Relaxed structures: amorphous SiO2/HfO2 with an oxide layer of 75% Ga and 25% B

Each slab has the added oxide between SiO2 below and HfO2 above. Learned potentials melted, quenched and relaxed it. DFT then relaxed only its middle, for up to 12 steps.

A slab (B2Ga6Hf24O108Si24), relaxed in r2SCAN:
164
Lattice="10.5 0 0 0 10.5 0 0 0 29" pbc="T T F"
O 7.487 4.775 5.393
O 4.785 4.361 5.502
O 6.222 2.207 5.665
O 9.976 4.324 5.826
O 2.153 3.563 5.862
O 9.567 6.902 5.858
Si 6.265 3.812 5.951
O 1.538 8.068 6.078
O 0.274 1.742 6.152
Si 8.825 5.439 6.156
O 9.984 9.557 6.247
O 6.051 10.086 6.225
O 8.296 1.01 6.319
Si 0.625 3.317 6.396
Si 3.409 4.463 6.385
O 2.889 5.972 6.407
O 4.306 8.141 6.482
Si 6.728 1.001 6.649
Si 10.488 8.053 6.596
Si 9.77 0.587 6.74
Si 2.859 7.511 6.847
Si 5.507 8.925 7.228
O 6.395 3.799 7.572
O 8.242 5.737 7.642
O 6.797 7.999 7.666
O 3.838 4.085 7.919
O 0.604 3.731 7.951
O 0.049 7.833 8.248
O 9.853 0.628 8.347
O 6.477 1.127 8.277
O 2.609 7.785 8.43
Si 7.15 6.618 8.459
O 4.895 9.647 8.547
Si 5.287 4.387 8.581
O 5.663 5.964 8.647
Si 5.302 0.556 9.238
Si 1.248 7.324 9.165
O 1.109 5.757 9.265
O 3.829 1.215 9.387
Si 0.676 4.239 9.473
O 1.482 0.02 9.721
Si 10.384 0.294 9.863
O 5.542 3.763 10.023
O 7.575 7.009 9.986
O 9.772 4.056 10.28
O 1.867 3.664 10.425
Si 2.866 0.412 10.45
O 5.93 0.673 10.741
O 1.194 7.865 10.664
O 9.607 9.627 10.686
O 10.297 1.615 10.78
O 3.602 9.531 10.889
O 7.833 2.387 11.095
O 5.287 7.93 11.198
Si 9.383 2.829 11.303
Si 6.693 7.151 11.356
Si 5.407 4.388 11.52
B 4.022 8.39 11.461
O 3.916 4.948 11.623
O 2.804 1.304 11.737
Si 6.53 1.759 11.778
Si 2.427 4.335 11.798
O 6.419 5.61 11.856
Si 1.655 7.242 12.075
O 1.525 5.639 12.184
O 3.193 7.686 12.315
O 5.653 3.022 12.38
O 7.566 8.106 12.386
Ga 9.554 8.946 12.359
O 9.559 3.143 12.852
B 2.533 1.831 12.999
O 2.459 3.277 12.987
O 0.529 7.913 13.067
O 6.621 0.889 13.181
O 1.303 1.363 13.62
Ga 7.157 9.55 13.612
O 8.919 9.818 13.804
O 3.536 1.344 14.104
Ga 0.212 2.784 14.175
Ga 5.283 1.223 14.515
O 5.567 9.748 14.674
O 0.6 4.398 14.866
Ga 0.993 7.801 15.026
O 1.921 9.324 15.075
O 2.329 6.5 15.389
Hf 2.007 0.667 15.455
O 3.145 4.031 15.739
Si 1.838 4.961 15.662
O 10.026 7.109 15.745
O 0.164 1.707 15.793
O 5.883 2.183 15.959
O 6.316 7.682 15.971
Si 5.399 8.957 16.133
O 3.413 1.484 16.766
O 4.091 8.46 16.986
Hf 4.486 3.52 17.111
O 5.679 10.201 17.181
O 1.342 5.202 17.27
O 8.38 0.016 17.433
O 8.15 5.325 17.404
O 4.752 5.589 17.358
O 1.29 0.04 17.523
Hf 10.037 1.201 17.644
Hf 9.891 6.718 17.633
O 1.241 7.761 17.633
Hf 6.83 1.391 17.692
Hf 6.586 6.611 17.723
Hf 3.012 6.812 17.741
O 8.248 7.826 17.689
O 8.569 2.501 18.069
Ga 2.49 1.575 18.35
O 6.165 3.16 18.384
O 0.82 2.436 18.64
O 3.219 3.3 18.632
Hf 4.737 9.468 19.017
Hf 7.994 4.2 19.053
Hf 1.411 4.303 19.116
O 6.259 8.207 19.062
Hf 1.228 9.186 19.092
Hf 8.271 9.249 19.078
O 3.118 8.265 19.249
O 9.986 5.182 19.334
O 10.002 8.11 19.328
O 9.993 0.137 19.492
O 3.072 0.313 19.521
O 6.516 0.35 19.467
O 6.677 5.61 19.528
O 2.754 5.744 19.465
O 1.258 4.328 21.174
O 4.76 4.325 21.172
O 8.255 4.327 21.171
O 1.262 9.578 21.178
O 4.756 9.576 21.172
O 8.257 9.576 21.174
O 1.258 1.606 21.37
O 4.756 1.605 21.371
O 8.257 1.603 21.368
O 1.259 6.856 21.368
O 4.758 6.854 21.366
O 8.258 6.855 21.369
Hf 3.007 0.491 21.66
Hf 6.506 0.492 21.656
Hf 10.008 0.493 21.659
Hf 3.008 5.742 21.654
Hf 6.507 5.742 21.655
Hf 10.007 5.743 21.656
Hf 1.258 3.079 22.758
Hf 4.757 3.079 22.759
Hf 8.256 3.079 22.756
Hf 1.26 8.327 22.76
Hf 4.758 8.328 22.756
Hf 8.258 8.328 22.759
O 3.009 4.374 23.13
O 6.508 4.376 23.133
O 10.005 4.375 23.13
O 3.011 9.623 23.136
O 6.505 9.625 23.131
O 10.007 9.624 23.134
O 3.006 1.932 23.185
O 6.508 1.933 23.181
O 10.007 1.934 23.183
O 3.009 7.181 23.181
O 6.508 7.183 23.18
O 10.009 7.182 23.183

A slab (B2Ga6Hf24O108Si24), relaxed in r2SCAN:
164
Lattice="10.5 0 0 0 10.5 0 0 0 29" pbc="T T F"
O 8.751 1.072 5.43
O 0.899 1.515 5.547
O 9.747 3.645 5.638
O 7.981 8.925 5.708
O 6.188 0.344 5.908
O 9.071 6.394 5.914
O 3.649 1.097 5.962
Si 9.928 2.061 6.018
Si 7.746 10.481 6.147
O 7.373 4.471 6.287
Si 8.949 4.845 6.419
Si 2.13 1.106 6.545
Si 8.864 7.868 6.589
O 10.311 8.581 6.668
Si 5.07 1.144 6.76
O 5.533 2.681 6.926
O 1.906 10.106 7.122
Si 6.373 3.944 7.437
O 9.815 1.931 7.647
O 2.064 2.247 7.679
O 8.029 0.079 7.753
O 5.334 5.141 7.778
Si 0.784 9.171 7.805
O 9.45 4.824 7.976
O 8.181 7.773 8.074
O 4.922 0.519 8.26
O 1.421 7.861 8.491
Si 9.256 0.728 8.586
O 7.304 3.575 8.731
O 10.433 10.126 8.817
O 3.167 4.187 8.927
Si 4.35 5.271 9.046
O 5.895 8.521 9.03
Si 2.384 2.801 9.142
O 3.718 6.763 9.126
Si 8.346 4.784 9.204
Si 7.244 7.655 9.338
Si 4.907 9.796 9.401
O 7.32 6.036 9.518
O 3.375 9.252 9.534
Si 2.63 7.822 9.585
O 1.006 3.277 9.927
O 8.813 1.394 9.958
O 3.143 1.8 10.126
O 5.138 4.816 10.374
O 9.301 4.686 10.476
O 7.89 8.273 10.683
O 5.326 10.134 10.956
Si 0.135 3.968 11.096
O 2.156 7.369 11.076
Si 8.864 1.663 11.543
Ga 2.987 1.836 11.916
Si 4.903 4.548 11.922
O 0.924 5.179 11.897
O 7.358 2.042 11.952
O 9.857 2.85 11.989
O 9.412 0.293 12.165
Si 2.148 6.202 12.209
Si 8.413 8.038 12.171
O 4.804 2.917 12.3
O 3.586 5.414 12.315
O 9.969 8.487 12.304
O 3.264 0.187 12.527
Si 4.748 10.127 12.497
O 6.311 4.886 12.611
B 10.25 9.848 12.62
O 8.292 6.524 12.718
O 1.769 2.781 12.753
Si 6.169 2.154 13.028
O 7.521 8.967 13.145
O 5.691 0.647 13.35
O 4.714 8.736 13.375
O 0.773 9.98 13.463
Si 7.2 5.755 13.629
O 1.993 6.939 13.687
Ga 0.811 8.321 14.225
O 6.612 2.934 14.317
O 6.059 6.696 14.255
B 7.58 9.463 14.412
Ga 1.579 3.22 14.467
Si 5.421 8.098 14.686
O 2.951 4.316 14.83
O 7.944 5.08 14.914
O 8.527 10.266 14.911
O 9.875 7.444 15.077
O 6.567 9.085 15.289
O 0.019 4.064 15.361
Ga 9.63 5.664 15.526
Hf 3.039 6.036 15.601
O 1.282 1.936 15.764
O 4.474 7.612 15.923
O 1.25 9.129 15.932
Hf 6.693 3.454 16.237
O 4.98 2.522 16.254
O 8.34 2.217 16.379
O 1.414 6.471 16.407
Ga 1.584 0.324 16.461
Hf 8.214 0.23 16.811
Hf 10.269 2.832 17.031
Hf 0.152 7.827 17.135
O 6.467 5.258 17.395
O 3.655 5.434 17.41
O 9.631 6.057 17.428
O 3.075 0.271 17.543
O 10.322 0.821 17.536
O 6.425 0.206 17.616
O 9.125 9.111 17.679
Hf 4.775 1.589 17.94
Hf 5.145 6.946 18.01
O 1.078 3.811 18.24
O 6.426 2.781 18.357
O 8.977 3.543 18.51
O 6.463 8.134 18.738
O 3.66 7.973 18.753
O 1.001 8.67 18.776
O 3.694 2.831 19.008
Hf 2.907 4.58 19.07
Hf 6.781 4.484 19.244
Hf 10.069 5.042 19.187
Hf 2.913 9.658 19.273
Hf 10.124 10.105 19.283
Ga 6.542 9.822 19.377
O 4.963 5.564 19.644
O 4.788 0.181 19.683
O 8.229 0.245 19.692
O 1.329 0.503 19.804
O 1.363 5.808 19.788
O 8.27 5.751 19.809
O 3.052 4.486 21.389
O 6.554 4.487 21.387
O 10.06 4.493 21.392
O 3.054 9.738 21.384
O 6.558 9.736 21.385
O 10.053 9.743 21.387
O 3.055 1.764 21.581
O 6.557 1.763 21.581
O 10.056 1.771 21.578
O 3.055 7.013 21.583
O 6.557 7.013 21.582
O 10.057 7.019 21.581
Hf 1.303 0.652 21.867
Hf 4.805 0.65 21.869
Hf 8.307 0.651 21.87
Hf 1.305 5.9 21.875
Hf 4.805 5.9 21.872
Hf 8.308 5.902 21.871
Hf 3.055 3.235 22.972
Hf 6.556 3.235 22.97
Hf 10.057 3.237 22.973
Hf 3.057 8.486 22.969
Hf 6.558 8.486 22.97
Hf 10.057 8.489 22.971
O 4.804 4.528 23.345
O 8.303 4.529 23.342
O 1.304 9.781 23.339
O 4.805 9.779 23.341
O 8.304 9.779 23.345
O 1.304 2.087 23.396
O 4.806 2.087 23.395
O 8.308 2.087 23.398
O 1.306 4.53 23.352
O 1.306 7.34 23.399
O 4.806 7.338 23.395
O 8.307 7.338 23.398

A slab (B2Ga6Hf24O108Si24), relaxed in r2SCAN:
164
Lattice="10.5 0 0 0 10.5 0 0 0 29" pbc="T T F"
O 8.5 3.417 5.095
O 6.526 1.433 5.613
Si 7.221 2.867 6.015
O 3.839 0.305 6.183
O 5.876 3.805 6.228
Si 9.366 3.855 6.484
Si 5.399 0.698 6.58
O 9.153 5.465 6.637
O 0.466 3.497 6.705
O 6.089 9.77 6.847
O 1.533 9.385 7.034
Si 2.679 0.043 7.331
O 3.312 3.668 7.328
O 8.234 2.994 7.367
O 7.688 7.738 7.425
Si 4.943 3.433 7.538
O 1.906 1.447 7.563
Si 1.785 3.06 7.63
O 5.182 1.82 7.77
Si 8.811 6.591 7.758
O 10.291 7.312 7.95
Si 6.584 8.789 8.015
Si 1.046 8.331 8.213
O 5.242 8.067 8.637
O 5.672 4.279 8.718
O 2.461 7.602 8.656
O 3.459 9.999 8.677
O 8.081 5.749 8.955
O 1.367 3.552 9.126
O 7.314 9.8 9.064
Si 3.756 8.474 9.209
O 0.505 9.265 9.427
Si 6.922 4.789 9.653
O 7.803 3.626 10.311
Si 1.914 4.26 10.511
Si 7.495 10.016 10.647
O 7.611 1.097 10.754
O 3.392 4.987 10.752
O 3.861 8.466 10.822
O 0.757 5.328 10.901
O 6.038 5.419 10.901
Si 10.48 9.169 10.954
O 8.844 9.233 11.098
O 9.906 2.268 11.239
Si 8.307 2.437 11.25
O 6.16 9.559 11.454
O 1.9 3.051 11.559
O 0.46 7.755 11.566
Si 4.701 5.029 11.746
O 0.697 10.282 11.79
O 3.736 0.367 11.939
Si 4.588 9.506 11.873
Si 0.273 6.276 12.114
Si 0.534 2.648 12.351
O 9.165 6.197 12.502
O 4.734 3.638 12.589
Ga 2.12 0.34 12.75
O 7.789 2.648 12.776
O 4.72 6.163 12.995
O 10.383 3.884 13.13
O 4.524 8.896 13.369
O 1.083 1.649 13.452
O 1.107 6.082 13.502
O 7.887 0.101 13.763
Si 7.345 1.601 13.933
O 6.884 5.64 13.87
Si 8.432 6.199 13.909
B 5.694 6.37 13.899
O 5.716 1.604 13.964
Si 4.762 2.914 14.043
O 2.084 9.807 14.318
O 3.324 2.517 14.633
O 8.266 7.672 14.589
Ga 0.256 4.431 14.773
B 0.904 9.546 14.834
Ga 8.774 9.468 14.828
O 5.644 7.322 14.945
Si 4.351 8.512 14.903
O 8.993 5.108 15.007
Ga 1.583 6.939 15.05
O 10.336 0.056 15.097
O 5.396 3.916 15.182
O 0.371 8.35 15.176
O 7.89 2.341 15.294
O 3.191 7.553 15.374
O 0.532 2.807 15.731
Hf 7.197 4.114 15.812
O 1.26 5.376 16.015
O 4.822 9.61 15.99
Ga 2.43 2.531 16.142
Si 0.125 1.298 16.158
Ga 7.077 7.684 16.277
O 8.028 9.337 16.503
O 1.627 0.846 16.694
O 7.407 5.97 16.914
O 9.626 1.265 17.412
O 2.622 3.386 17.721
O 7.229 3.58 17.784
O 6.24 8.242 17.871
O 10.164 6.459 17.993
Hf 4.933 9.877 17.985
O 10.161 3.887 18.118
O 3.124 6.102 18.073
O 3.141 8.831 18.105
Hf 1.423 5.209 18.17
O 10.353 9.336 18.209
Hf 8.45 10.309 18.32
O 6.496 0.713 18.403
Hf 8.618 5.175 18.39
Hf 1.725 10.2 18.494
O 3.614 0.846 18.6
Hf 6.829 2.492 19.463
Hf 3.095 2.566 19.519
O 1.293 1.322 19.612
Hf 10.19 2.539 19.587
Hf 3.235 7.367 19.57
Hf 10.214 7.773 19.563
O 8.578 1.323 19.731
Hf 6.482 7.501 19.741
O 1.351 6.527 19.829
O 8.32 6.561 19.762
O 4.977 3.214 19.881
O 8.384 9.079 19.934
O 1.48 3.857 20.013
O 4.975 6.364 19.969
O 5.019 9.054 19.986
O 8.405 3.852 20.053
O 1.47 9.027 20.117
O 3.192 2.654 21.702
O 6.689 2.658 21.705
O 10.195 2.662 21.701
O 3.194 7.906 21.694
O 6.693 7.91 21.698
O 10.193 7.911 21.702
O 3.193 5.18 21.89
O 6.695 5.184 21.892
O 10.192 5.189 21.899
O 3.195 10.433 21.896
O 6.695 10.437 21.891
O 10.195 10.438 21.888
Hf 1.44 4.069 22.184
Hf 4.943 4.065 22.183
Hf 8.444 4.072 22.186
Hf 1.444 9.32 22.18
Hf 4.945 9.319 22.18
Hf 8.445 9.321 22.18
Hf 3.194 1.403 23.287
Hf 6.695 1.403 23.286
Hf 10.195 1.405 23.282
Hf 3.195 6.653 23.277
Hf 6.694 6.656 23.281
Hf 10.194 6.659 23.287
O 1.442 0.255 23.709
O 4.947 0.256 23.708
O 8.445 0.255 23.708
O 1.44 2.697 23.659
O 4.939 2.698 23.663
O 8.446 2.697 23.656
O 1.446 5.507 23.71
O 4.944 5.507 23.704
O 8.442 5.508 23.715
O 1.446 7.949 23.653
O 4.943 7.948 23.652
O 8.443 7.95 23.654

A slab (B2Ga6Hf24O108Si24), relaxed in r2SCAN:
164
Lattice="10.5 0 0 0 10.5 0 0 0 28" pbc="T T F"
O 1.021 2.878 5.026
O 8.848 3.365 5.006
O 9.662 0.844 5.156
O 3.728 3.622 5.191
O 1.872 5.429 5.213
O 8.555 5.945 5.235
O 8.934 8.699 5.153
O 5.6 1.878 5.494
Si 10.038 2.383 5.546
O 6.349 4.383 5.487
Si 2.183 3.877 5.621
Si 7.954 4.515 5.752
O 3.03 7.819 5.84
Si 5.149 3.364 5.939
Si 8.817 10.15 5.888
Si 9.135 7.288 5.955
O 4.617 9.996 6.008
O 7.244 10.468 6.005
O 0.26 7.228 6.132
Si 1.817 6.752 6.168
Si 5.798 0.552 6.384
Si 4.233 8.568 6.675
O 5.679 7.827 6.87
O 10.024 2.492 7.173
O 2.139 3.711 7.242
O 8.223 7.359 7.313
O 8.171 4.303 7.367
O 9.385 9.998 7.389
O 4.959 3.397 7.567
O 2.187 6.271 7.679
O 5.723 0.973 7.966
Si 6.803 7.678 8.039
Si 9.48 3.697 8.115
O 0.044 4.913 8.218
O 3.749 8.803 8.189
O 1.15 9.013 8.186
Si 1.66 4.864 8.274
Si 5.495 2.405 8.725
Si 10.202 9.527 8.67
O 6.23 6.455 9.03
Si 2.466 8.899 9.115
O 7.078 8.854 9.14
O 6.729 3.244 9.343
O 9.546 8.248 9.492
O 9.321 3.141 9.588
O 10.167 0.201 9.796
O 2.233 4.606 9.764
O 4.557 2.161 10.009
O 2.307 7.598 10.061
O 2.684 10.149 10.117
Si 7.93 2.806 10.314
Si 8.158 8.426 10.325
O 7.739 1.203 10.359
Si 6.086 6.512 10.662
Si 9.046 0.452 10.979
O 7.502 7.184 11.131
O 4.745 7.371 11.064
Si 2.219 4.435 11.386
Si 3.169 7.329 11.38
O 5.908 5.178 11.546
O 8.447 9.522 11.47
Si 4.471 2.263 11.628
O 7.992 3.666 11.67
Si 2.78 10.4 11.707
O 3.336 3.376 11.889
O 0.858 3.857 11.972
O 2.626 5.94 12.024
O 4.138 0.722 12.094
O 9.484 1.4 12.14
O 1.581 0.688 12.319
O 2.827 8.742 12.321
O 5.738 2.776 12.508
Si 6.694 4.111 12.512
Ga 0.526 2.167 12.578
O 7.15 4.671 13.965
O 10.075 5.851 13.974
O 4.834 8.489 14.172
Ga 3.071 8.533 14.274
O 0.225 2.225 14.374
O 10.207 9.368 14.42
Ga 8.444 5.77 14.645
Ga 1.092 5.655 14.829
O 2.255 7.078 15.027
Ga 8.535 9.098 14.956
O 1.939 9.897 14.998
O 1.804 3.929 15.134
O 7.751 7.445 15.087
Ga 5.576 9.781 15.126
O 7.312 10.473 15.064
B 0.995 2.783 15.259
B 0.711 9.293 15.297
O 4.366 0.45 15.753
O 0.654 8.658 16.536
O 1.111 2.203 16.555
O 8.745 5.454 16.655
Hf 2.717 0.479 16.765
O 0.916 5.647 16.8
O 6.12 9.002 16.836
O 6.32 2.195 16.901
O 6.284 5.58 16.948
O 8.674 9.19 16.938
O 8.81 2.134 16.994
O 3.527 2.374 17.047
O 3.475 5.619 17.031
O 3.313 8.986 17.081
Hf 7.483 0.5 17.188
Hf 7.346 7.32 17.199
Hf 7.425 3.853 17.311
Hf 2.309 3.951 17.296
Hf 2.23 7.29 17.252
O 0.828 0.273 18.193
Hf 10.233 1.992 18.372
Hf 10.07 5.599 18.366
Hf 10.152 9.108 18.366
Hf 4.936 2.116 18.458
Hf 4.894 5.623 18.488
Hf 4.823 9.109 18.459
O 6.08 0.338 18.635
O 0.747 3.814 18.591
O 8.729 7.267 18.749
O 0.766 7.36 18.691
O 6.004 7.387 18.729
O 3.557 0.406 18.784
O 6.044 3.864 18.778
O 8.827 0.359 18.868
O 8.722 3.977 18.868
O 3.507 7.326 18.934
O 3.525 3.929 18.968
O 9.916 2.117 20.539
O 9.916 5.612 20.543
O 9.916 9.118 20.541
O 4.669 2.12 20.558
O 4.666 5.619 20.558
O 4.669 9.114 20.557
O 2.14 2.116 20.745
O 7.387 2.113 20.742
O 2.142 5.612 20.748
O 7.387 5.615 20.736
O 2.143 9.117 20.747
O 7.388 9.113 20.733
Hf 3.257 0.367 21.04
Hf 8.505 0.364 21.02
Hf 3.259 3.864 21.044
Hf 8.505 3.865 21.021
Hf 3.259 7.366 21.041
Hf 8.507 7.364 21.02
Hf 0.664 2.114 22.129
Hf 5.923 2.112 22.14
Hf 0.668 5.611 22.131
Hf 5.924 5.614 22.137
Hf 0.668 9.115 22.128
Hf 5.925 9.111 22.135
O 4.628 0.367 22.512
O 9.872 0.37 22.494
O 4.629 3.868 22.517
O 9.874 3.863 22.495
O 4.628 7.365 22.517
O 9.875 7.365 22.495
O 1.813 0.364 22.561
O 7.071 0.358 22.554
O 1.816 3.861 22.565
O 7.072 3.865 22.553
O 1.814 7.364 22.557
O 7.072 7.364 22.551

A slab (B2Ga6Hf24O108Si24), relaxed in r2SCAN:
164
Lattice="10.5 0 0 0 10.5 0 0 0 29" pbc="T T F"
O 0.058 4.29 5.329
O 0.013 8.662 5.321
O 9.067 2.102 5.437
O 8.322 10.027 5.4
O 1.52 6.485 5.572
O 8.272 7.332 5.595
O 6.614 1.457 5.718
O 2.605 4.09 5.694
O 2.578 8.879 5.661
O 8.034 4.657 5.791
Si 9.26 3.594 5.998
Si 1.286 8.006 6.049
Si 9.034 8.709 5.97
Si 8.101 0.973 6.074
Si 1.323 4.971 6.069
O 4.821 10.1 6.084
O 4.25 2.17 6.178
O 4.728 7.453 6.215
O 4.949 4.838 6.516
Si 3.943 8.838 6.511
Si 5.319 1.043 6.574
Si 3.852 3.66 6.606
Si 8.076 6.075 6.598
Si 5.199 6.271 7.221
O 6.773 6.34 7.482
O 9.481 3.463 7.615
O 9.126 8.83 7.595
O 8.233 0.871 7.696
O 1.112 4.947 7.697
O 9.29 6.03 7.68
O 1.049 8.034 7.662
O 3.565 8.89 8.09
O 5.707 0.946 8.164
O 3.523 3.583 8.166
Si 10.117 4.784 8.319
Si 10.39 8.672 8.598
O 4.507 6.543 8.668
Si 7.152 0.854 8.915
O 1.491 1.993 8.943
O 0.341 10.138 9.052
Si 3.734 7.849 9.33
Si 2.711 3.008 9.418
O 7.181 9.81 9.373
Si 0.908 0.833 9.929
O 10.061 4.669 9.913
O 10.251 7.759 9.921
O 2.336 7.626 10.11
O 7.62 1.711 10.227
O 2.112 4.268 10.239
Ga 6.391 8.639 10.377
O 3.653 2.265 10.516
O 4.673 8.42 10.485
O 10.211 1.542 10.748
O 2.095 0.289 10.913
Si 0.757 4.635 11.006
Si 0.984 7.556 10.966
Si 8.741 1.282 11.362
O 7.465 7.909 11.556
Si 3.203 1.222 11.693
O 0.903 6.098 11.657
O 8.728 10.207 11.702
O 0.465 3.675 12.246
O 4.548 0.548 12.257
O 0.728 8.507 12.264
Si 7.949 9.079 12.547
O 8.568 2.047 12.778
O 2.339 1.908 12.907
O 6.658 9.756 13.248
B 10.491 8.045 13.318
Si 1.268 2.984 13.46
O 9.106 8.28 13.45
Si 5.429 0.298 13.642
O 6.905 6.426 13.899
O 6.053 1.667 14.195
Si 9.031 1.792 14.323
O 2.114 4.081 14.301
O 0.414 7.225 14.308
O 3.586 6.395 14.39
O 0.093 2.409 14.458
Ga 1.837 6.074 14.602
O 4.427 10.16 14.676
O 9.083 0.262 14.782
Hf 8.506 6.697 14.992
O 9.548 5.064 15.104
Hf 5.409 6.18 15.116
O 8.266 2.748 15.431
O 5.159 4.166 15.526
Ga 6.293 2.663 15.681
O 8.225 8.449 16.03
O 2.13 9.344 16.052
Hf 3.128 3.828 16.234
O 5.204 7.896 16.207
Ga 3.976 9.32 16.157
O 1.628 5.492 16.31
Ga 9.304 9.965 16.449
Hf 9.985 3.729 16.485
O 7.123 6.182 16.479
O 3.901 2.172 16.872
O 1.299 2.923 16.946
B 1.487 8.726 17.044
O 0.127 8.816 17.278
O 9.784 1.058 17.407
O 6.477 2.003 17.383
Hf 6.893 7.908 17.537
O 3.518 5.122 17.736
O 10.144 5.38 17.743
O 2.23 7.896 17.907
O 4.381 9.777 17.945
O 8.159 9.782 18.189
Hf 1.564 5.823 18.34
O 9.294 3.171 18.439
Hf 7.976 1.416 18.594
Hf 4.591 1.646 18.657
Hf 0.827 1.847 18.701
O 8.328 7.187 18.697
O 5.343 7.041 18.87
Hf 3.802 8.323 19.198
O 2.647 1.251 19.305
Ga 4.469 5.293 19.308
Hf 8.903 5.289 19.341
Hf 9.699 8.76 19.342
O 1.555 3.933 19.394
O 6.199 0.632 19.511
O 4.785 3.444 19.519
O 0.452 10.316 19.6
O 7.296 4.183 19.724
O 0.326 7.116 19.699
O 2.834 6.514 19.946
O 8.347 1.357 20.61
O 0.348 1.94 20.808
O 3.223 9.383 20.806
O 10.323 4.971 20.919
O 8.282 6.224 21.025
O 4.865 5.438 21.141
O 8.454 9.055 21.08
O 5.77 8.812 21.222
Hf 1.659 0.262 21.422
Hf 1.373 3.607 21.387
Hf 6.357 3.919 21.407
Hf 6.799 0.158 21.489
O 5.662 1.998 21.562
Hf 1.265 6.869 21.644
O 0.807 8.837 21.758
O 2.686 2.158 21.913
Hf 6.937 7.341 22.169
Hf 9.357 1.843 22.332
O 2.301 5.064 22.393
O 7.99 3.338 22.454
Hf 9.145 5.151 22.549
Hf 4.145 8.978 22.625
Hf 9.53 9.121 22.791
O 0.177 0.393 22.943
O 6.867 5.414 22.856
O 2.848 7.391 22.851
O 8.179 0.299 22.998
Hf 4.272 1.748 22.995
O 10.453 3.531 22.975
Hf 4.155 5.651 22.956
O 10.228 6.811 23.035
O 5.463 0.059 23.115
O 2.95 0.04 23.155
O 5.234 7.364 23.389
O 4.603 3.698 23.47
O 7.996 8.099 23.562

A slab (B2Ga6Hf24O108Si24), relaxed in r2SCAN:
164
Lattice="10.5 0 0 0 10.5 0 0 0 28" pbc="T T F"
O 4.976 3.59 5.079
O 7.311 4.863 5.131
O 5.118 6.359 5.14
O 6.064 8.851 5.192
O 5.819 0.955 5.281
O 8.28 0.032 5.412
O 8.697 2.614 5.385
O 0.345 1.408 5.458
O 3.318 1.573 5.558
Si 5.746 4.946 5.596
Si 4.845 2.131 5.831
O 3.46 8.271 5.795
Si 6.719 10.214 5.816
Si 8.514 4.124 5.943
O 9.864 5.05 5.889
Si 5.002 7.804 5.869
Si 9.296 1.217 5.962
Si 1.825 1.175 6.136
O 1.703 10.051 6.141
O 1.164 7.209 6.346
Si 2.095 8.552 6.621
Si 0.31 5.913 6.92
O 5.679 4.941 7.228
O 5.481 2.404 7.341
O 1.847 2.175 7.424
O 7.958 3.794 7.44
O 5.318 7.782 7.469
O 6.62 9.999 7.454
O 9.252 0.925 7.591
O 1.253 4.799 7.653
Si 6.4 3.652 7.912
O 9.771 6.56 7.946
O 2.117 8.838 8.22
Si 1.799 3.466 8.402
Si 5.643 9.071 8.403
O 8.858 8.914 8.62
O 4.357 10.012 8.721
Si 9.107 0.01 8.884
O 3.181 3.982 9.047
Si 9.551 7.519 9.243
Si 2.85 9.863 9.27
O 2.386 0.889 9.509
O 6.298 3.365 9.511
O 0.802 2.887 9.641
O 7.888 0.622 9.701
O 10.424 0.231 9.809
O 6.333 8.937 9.834
O 0.512 7.499 10.051
Si 1.012 1.347 10.226
O 8.365 6.991 10.231
Si 3.511 4.182 10.637
Si 6.812 10.315 10.588
O 5.626 0.876 10.686
O 2.4 9.278 10.703
Si 5.724 2.487 10.794
O 4.627 5.309 10.952
O 4.176 2.806 11.107
Si 1.708 7.897 11.162
O 2.15 4.454 11.431
Si 7.593 6.759 11.646
O 3.082 7.127 11.588
O 1.027 1.529 11.848
O 6.041 7.212 11.896
O 7.476 9.885 11.937
O 7.675 5.219 11.97
O 6.621 2.827 12.074
O 9.208 3.132 12.074
Si 4.532 6.473 12.091
Hf 0.539 3.757 12.308
O 0.798 8.097 12.488
Si 7.813 3.749 12.628
O 8.717 7.542 12.729
O 0.014 5.551 12.921
Ga 8.532 9.409 13.215
Si 10.294 7.082 13.291
O 4.394 6.053 13.628
Ga 0.94 0.913 13.651
O 9.785 0.042 13.983
O 1.167 2.869 14.019
O 7.76 3.886 14.215
O 5.12 9.434 14.189
O 2.284 0.196 14.641
O 3.477 2.695 14.575
B 2.373 3.424 14.603
O 7.483 9.246 14.718
O 10.336 7.553 14.785
B 6.132 8.852 14.883
Ga 3.515 9.285 15.053
O 2.24 4.675 15.203
Ga 3.618 6.093 15.295
O 2.63 7.709 15.279
O 7.381 1.513 15.825
O 5.852 7.915 15.815
Ga 3.259 1.434 15.911
Hf 8.74 10.483 15.951
Hf 8.102 3.489 16.124
O 10.001 3.592 16.233
O 10.2 1.045 16.622
Hf 0.837 7.684 16.583
O 3.851 10.226 16.66
O 4.745 5.765 16.801
O 9.649 8.912 16.93
O 4.628 2.251 17.004
O 1.981 2.446 17.003
O 7.638 5.283 16.982
Ga 6.403 6.674 17
Hf 1.075 4.485 17.136
O 10.245 6.059 17.126
O 2.208 6.202 17.301
O 7.467 10.18 17.64
Hf 6.342 1.374 17.656
O 1.763 8.826 17.884
O 7.487 2.827 18.027
Hf 0.346 1.732 18.3
O 7.463 7.338 18.419
Hf 3.695 5.735 18.631
Hf 8.926 5.742 18.597
Hf 3.346 9.565 18.633
Hf 3.476 2.475 18.684
Hf 8.723 9.013 18.722
O 2.299 4.153 18.767
O 2.141 0.843 18.916
O 10.173 3.958 18.888
O 4.339 7.65 19.025
O 4.861 0.658 19.101
O 9.884 0.285 19.175
O 4.782 4.056 19.167
O 9.932 7.433 19.211
O 3.517 2.264 20.794
O 8.768 2.26 20.794
O 3.519 5.757 20.789
O 8.767 5.762 20.789
O 3.517 9.274 20.787
O 8.765 9.273 20.785
O 0.792 2.263 20.993
O 6.043 2.259 20.983
O 0.789 5.76 20.986
O 6.041 5.755 20.99
O 0.79 9.264 20.983
O 6.039 9.259 20.986
Hf 4.924 0.51 21.275
Hf 10.174 0.512 21.278
Hf 4.924 4.006 21.28
Hf 10.176 4.009 21.281
Hf 4.93 7.508 21.276
Hf 10.177 7.512 21.273
Hf 2.261 2.261 22.38
Hf 7.507 2.257 22.376
Hf 2.262 5.76 22.372
Hf 7.512 5.756 22.375
Hf 2.261 9.264 22.37
Hf 7.512 9.261 22.372
O 3.55 0.512 22.749
O 8.8 4.011 22.749
O 3.554 7.513 22.742
O 8.804 7.513 22.742
O 1.108 0.509 22.804
O 6.357 0.51 22.801
O 8.799 0.509 22.75
O 1.111 4.013 22.807
O 3.552 4.011 22.753
O 6.36 4.005 22.805
O 1.115 7.512 22.795
O 6.365 7.507 22.801
